Relaxed structures: Im-3m Li(100) on Pm-3m LuMg(100)

9 cells of Li(100) on 8 of LuMg(100), with [010] along [011]; the film is strained by +0.7% and +0.7% in the plane and −1.0% along its normal. The learned potential PET-MAD placed the film on the substrate, for up to three pairs of terminations. DFT then relaxed up to 6 Å on each side of the interface, with the rest of the substrate held and the rest of the film rigid, and the same atoms of each slab alone.

The interface (Li63Lu32Mg32), relaxed in r2SCAN+rVV10:
127
Lattice="7.4193 7.4193 0 -7.4193 7.4193 0 0 0 38.4" pbc="T T F"
Mg -1.854 5.561 6.665
Mg 1.855 5.561 6.665
Mg -5.564 9.27 6.665
Mg -1.854 9.27 6.665
Mg 1.855 9.27 6.665
Mg 5.565 9.27 6.665
Mg -1.854 12.98 6.665
Mg 1.855 12.98 6.665
Lu -3.708 3.709 8.565
Lu 0.001 3.709 8.565
Lu -7.418 7.418 8.565
Lu -3.708 7.418 8.565
Lu 0.001 7.418 8.565
Lu 3.711 7.418 8.565
Lu -3.708 11.128 8.565
Lu 0.001 11.128 8.565
Mg -1.853 1.853 10.415
Mg -5.563 5.562 10.415
Mg -1.853 5.562 10.415
Mg 1.857 5.562 10.415
Mg -5.563 9.272 10.415
Mg -1.853 9.272 10.415
Mg 1.857 9.272 10.415
Mg -1.853 12.982 10.415
Lu 0 0 12.23
Lu -3.71 3.71 12.23
Lu 0 3.71 12.23
Lu 3.71 3.71 12.23
Lu -3.71 7.419 12.23
Lu 0 7.419 12.23
Lu 3.71 7.419 12.23
Lu 0 11.129 12.23
Mg -1.855 1.855 14.085
Mg 1.855 1.855 14.085
Mg -5.564 5.565 14.085
Mg -1.855 5.565 14.085
Mg 1.855 5.564 14.085
Mg 5.564 5.564 14.085
Mg -1.855 9.274 14.085
Mg 1.855 9.274 14.085
Lu 0.019 3.703 15.947
Lu 3.69 3.703 15.945
Lu -3.719 7.401 15.945
Lu 0.001 7.446 15.943
Lu 3.708 7.446 15.942
Lu 0.008 14.82 15.945
Lu -3.679 3.705 15.95
Lu -0.032 11.125 15.952
Mg -1.811 5.572 17.737
Mg 1.854 5.598 17.727
Mg 5.515 5.572 17.737
Mg -1.81 1.842 17.753
Mg -5.565 9.248 17.798
Mg -1.905 9.261 17.755
Mg 1.853 9.325 17.761
Mg 1.854 12.925 17.753
Lu -3.631 3.708 19.584
Lu 0.028 3.742 19.595
Lu 3.677 3.742 19.596
Lu -3.716 7.315 19.567
Lu 0.019 7.48 19.567
Lu 3.687 7.48 19.568
Lu -0.081 11.128 19.583
Lu 0.002 14.735 19.562
Li -5.569 9.176 21.315
Li 1.853 9.393 21.405
Li -1.532 1.647 21.486
Li -1.581 5.699 21.463
Li 5.286 5.702 21.461
Li -2.185 9.068 21.492
Li 1.854 12.918 21.486
Li 1.85 5.78 21.844
Li -2.958 3.645 22.579
Li -0.76 11.075 22.58
Li 0.033 3.627 22.898
Li -3.753 11.055 22.896
Li -0.104 8.064 22.967
Li 3.808 8.059 22.969
Li -3.517 6.631 23.071
Li -0.193 14.066 23.054
Li 1.851 11.066 23.552
Li -5.558 8.64 23.778
Li -0.945 1.439 24.74
Li -0.776 5.924 24.718
Li 4.49 5.922 24.717
Li -2.761 8.864 24.735
Li 1.852 8.583 25.013
Li 1.853 3.856 25.078
Li -5.574 6.036 25.076
Li -3.092 3.694 25.186
Li -0.621 11.112 25.188
Li -0.621 3.69 26.677
Li -3.094 6.163 26.677
Li 1.852 6.163 26.677
Li -5.567 8.636 26.677
Li -0.621 8.636 26.677
Li 4.325 8.636 26.677
Li -3.094 11.109 26.677
Li 1.852 11.109 26.677
Li -0.621 13.582 26.677
Li -0.623 1.219 28.346
Li -3.096 3.692 28.346
Li 1.85 3.692 28.346
Li -5.57 6.165 28.346
Li -0.623 6.165 28.346
Li 4.323 6.165 28.346
Li -3.096 8.638 28.346
Li 1.85 8.638 28.346
Li -0.623 11.111 28.346
Li -0.624 3.697 29.999
Li -3.097 6.17 29.999
Li 1.849 6.17 29.999
Li -5.571 8.643 29.999
Li -0.624 8.643 29.999
Li 4.322 8.643 29.999
Li -3.097 11.117 29.999
Li 1.849 11.117 29.999
Li -0.624 13.59 29.999
Li -0.628 1.226 31.83
Li -3.101 3.699 31.83
Li 1.845 3.699 31.83
Li -5.574 6.172 31.83
Li -0.628 6.172 31.83
Li 4.318 6.172 31.83
Li -3.101 8.645 31.83
Li 1.845 8.645 31.83
Li -0.628 11.118 31.83

The strained slab of Im-3m Li(100) alone (Li63), relaxed in r2SCAN+rVV10:
63
Lattice="7.4193 7.4193 0 -7.4193 7.4193 0 0 0 24" pbc="T T F"
Li -0.623 1.203 6.705
Li -3.096 3.676 6.705
Li 1.85 3.676 6.705
Li -5.569 6.149 6.705
Li -0.623 6.149 6.705
Li 4.323 6.149 6.705
Li -3.096 8.623 6.705
Li 1.85 8.623 6.705
Li -0.623 11.096 6.705
Li -0.622 3.675 8.584
Li -3.095 6.149 8.584
Li 1.851 6.149 8.584
Li -5.568 8.622 8.584
Li -0.622 8.622 8.584
Li 4.324 8.622 8.584
Li -3.095 11.095 8.584
Li 1.851 11.095 8.584
Li -0.622 13.568 8.584
Li -0.621 1.201 10.343
Li -3.094 3.674 10.343
Li 1.852 3.674 10.343
Li -5.567 6.147 10.343
Li -0.621 6.147 10.343
Li 4.325 6.147 10.343
Li -3.094 8.62 10.343
Li 1.852 8.62 10.343
Li -0.621 11.093 10.343
Li -0.62 3.672 12.002
Li -3.093 6.146 12.002
Li 1.853 6.146 12.002
Li -5.567 8.619 12.002
Li -0.62 8.619 12.002
Li 4.326 8.619 12.002
Li -3.093 11.092 12.002
Li 1.853 11.092 12.002
Li -0.62 13.565 12.002
Li -0.623 1.202 13.67
Li -3.096 3.675 13.67
Li 1.85 3.675 13.67
Li -5.569 6.148 13.67
Li -0.623 6.148 13.67
Li 4.323 6.148 13.67
Li -3.096 8.621 13.67
Li 1.85 8.621 13.67
Li -0.623 11.094 13.67
Li -0.624 3.68 15.323
Li -3.097 6.153 15.323
Li 1.849 6.153 15.323
Li -5.57 8.626 15.323
Li -0.624 8.626 15.323
Li 4.322 8.626 15.323
Li -3.097 11.099 15.323
Li 1.849 11.099 15.323
Li -0.624 13.572 15.323
Li -0.627 1.208 17.154
Li -3.1 3.681 17.154
Li 1.846 3.681 17.154
Li -5.574 6.155 17.154
Li -0.627 6.155 17.154
Li 4.319 6.154 17.154
Li -3.1 8.628 17.154
Li 1.846 8.628 17.154
Li -0.627 11.101 17.154

The interface (Li63Lu32Mg32), relaxed in r2SCAN+rVV10:
127
Lattice="7.4193 7.4193 0 -7.4193 7.4193 0 0 0 38.4" pbc="T T F"
Lu 0.003 0.003 6.805
Lu -3.706 3.712 6.805
Lu 0.003 3.712 6.805
Lu 3.713 3.712 6.805
Lu -3.706 7.422 6.805
Lu 0.003 7.422 6.805
Lu 3.713 7.422 6.805
Lu 0.003 11.132 6.805
Mg -1.853 1.858 8.628
Mg 1.857 1.858 8.628
Mg -5.562 5.568 8.628
Mg -1.853 5.568 8.628
Mg 1.857 5.568 8.628
Mg 5.567 5.568 8.628
Mg -1.853 9.277 8.628
Mg 1.857 9.277 8.628
Lu -0.003 0.002 10.455
Lu -3.712 3.712 10.455
Lu -0.003 3.712 10.455
Lu 3.707 3.712 10.455
Lu -3.712 7.421 10.455
Lu -0.003 7.421 10.455
Lu 3.707 7.421 10.455
Lu -0.003 11.131 10.455
Mg -1.855 1.855 12.28
Mg 1.855 1.855 12.28
Mg -5.564 5.565 12.28
Mg -1.855 5.565 12.28
Mg 1.855 5.564 12.28
Mg 5.564 5.564 12.28
Mg -1.855 9.274 12.28
Mg 1.855 9.274 12.28
Lu 0 0 14.135
Lu -3.71 3.71 14.135
Lu 0 3.71 14.135
Lu 3.71 3.71 14.135
Lu -3.71 7.419 14.135
Lu 0 7.419 14.135
Lu 3.71 7.419 14.135
Lu 0 11.129 14.135
Mg -1.849 1.868 15.975
Mg -1.797 5.58 15.983
Mg 1.865 5.569 15.997
Mg 5.555 5.568 15.997
Mg -5.572 9.252 15.98
Mg -1.846 9.252 15.978
Mg 1.849 9.287 15.975
Mg 1.796 12.999 15.984
Lu -3.71 3.773 17.729
Lu 0.047 3.682 17.812
Lu -3.71 7.387 17.757
Lu 3.709 7.46 17.818
Lu -3.71 11.088 17.831
Lu -0.047 11.101 17.813
Lu 0.059 7.447 17.862
Lu 7.358 7.448 17.862
Mg -1.801 5.542 19.714
Mg 1.799 12.964 19.712
Mg -1.971 2.056 19.751
Mg 1.911 5.53 19.785
Mg 5.508 5.53 19.787
Mg -5.49 9.163 19.769
Mg -1.931 9.163 19.768
Mg 1.968 9.472 19.75
Li 3.711 7.484 21.094
Li 0.263 3.571 21.174
Li -3.712 7.265 21.196
Li 0.398 7.719 21.242
Li 7.017 7.721 21.24
Li -0.265 10.988 21.175
Li -3.715 3.868 21.342
Li -3.711 10.931 21.572
Li 1.032 13.164 22.449
Li -1.043 5.742 22.453
Li 1.904 5.647 22.889
Li 5.508 5.648 22.891
Li -5.681 8.685 22.943
Li -1.746 8.684 22.943
Li -1.578 2.855 23.133
Li 1.567 10.28 23.142
Li -3.717 5.709 23.574
Li 3.7 8.24 23.634
Li 0.931 7.926 24.738
Li 6.474 7.928 24.738
Li 1.141 3.423 24.777
Li -1.156 10.841 24.779
Li -3.715 8.247 25.034
Li 3.704 5.612 25.123
Li -1.215 5.688 25.142
Li 3.707 10.739 25.15
Li 1.201 13.107 25.14
Li -1.243 3.233 26.711
Li -3.716 5.706 26.711
Li 1.23 5.706 26.711
Li -6.189 8.179 26.711
Li -1.243 8.179 26.711
Li 3.703 8.179 26.711
Li -3.716 10.652 26.711
Li 1.23 10.652 26.711
Li -1.243 13.125 26.711
Li 1.228 3.235 28.38
Li -1.245 5.708 28.38
Li 3.701 5.708 28.38
Li -3.719 8.181 28.38
Li 1.228 8.181 28.38
Li 6.174 8.181 28.38
Li -1.246 10.654 28.38
Li 3.701 10.654 28.38
Li 1.228 13.127 28.38
Li -1.246 3.24 30.033
Li -3.719 5.713 30.033
Li 1.227 5.713 30.033
Li -6.193 8.186 30.033
Li -1.246 8.186 30.033
Li 3.7 8.186 30.033
Li -3.719 10.659 30.033
Li 1.227 10.659 30.033
Li -1.246 13.132 30.033
Li 1.223 3.241 31.864
Li -1.25 5.715 31.864
Li 3.696 5.715 31.864
Li -3.723 8.188 31.864
Li 1.223 8.188 31.864
Li 6.169 8.188 31.864
Li -1.25 10.661 31.864
Li 3.696 10.661 31.864
Li 1.223 13.134 31.864
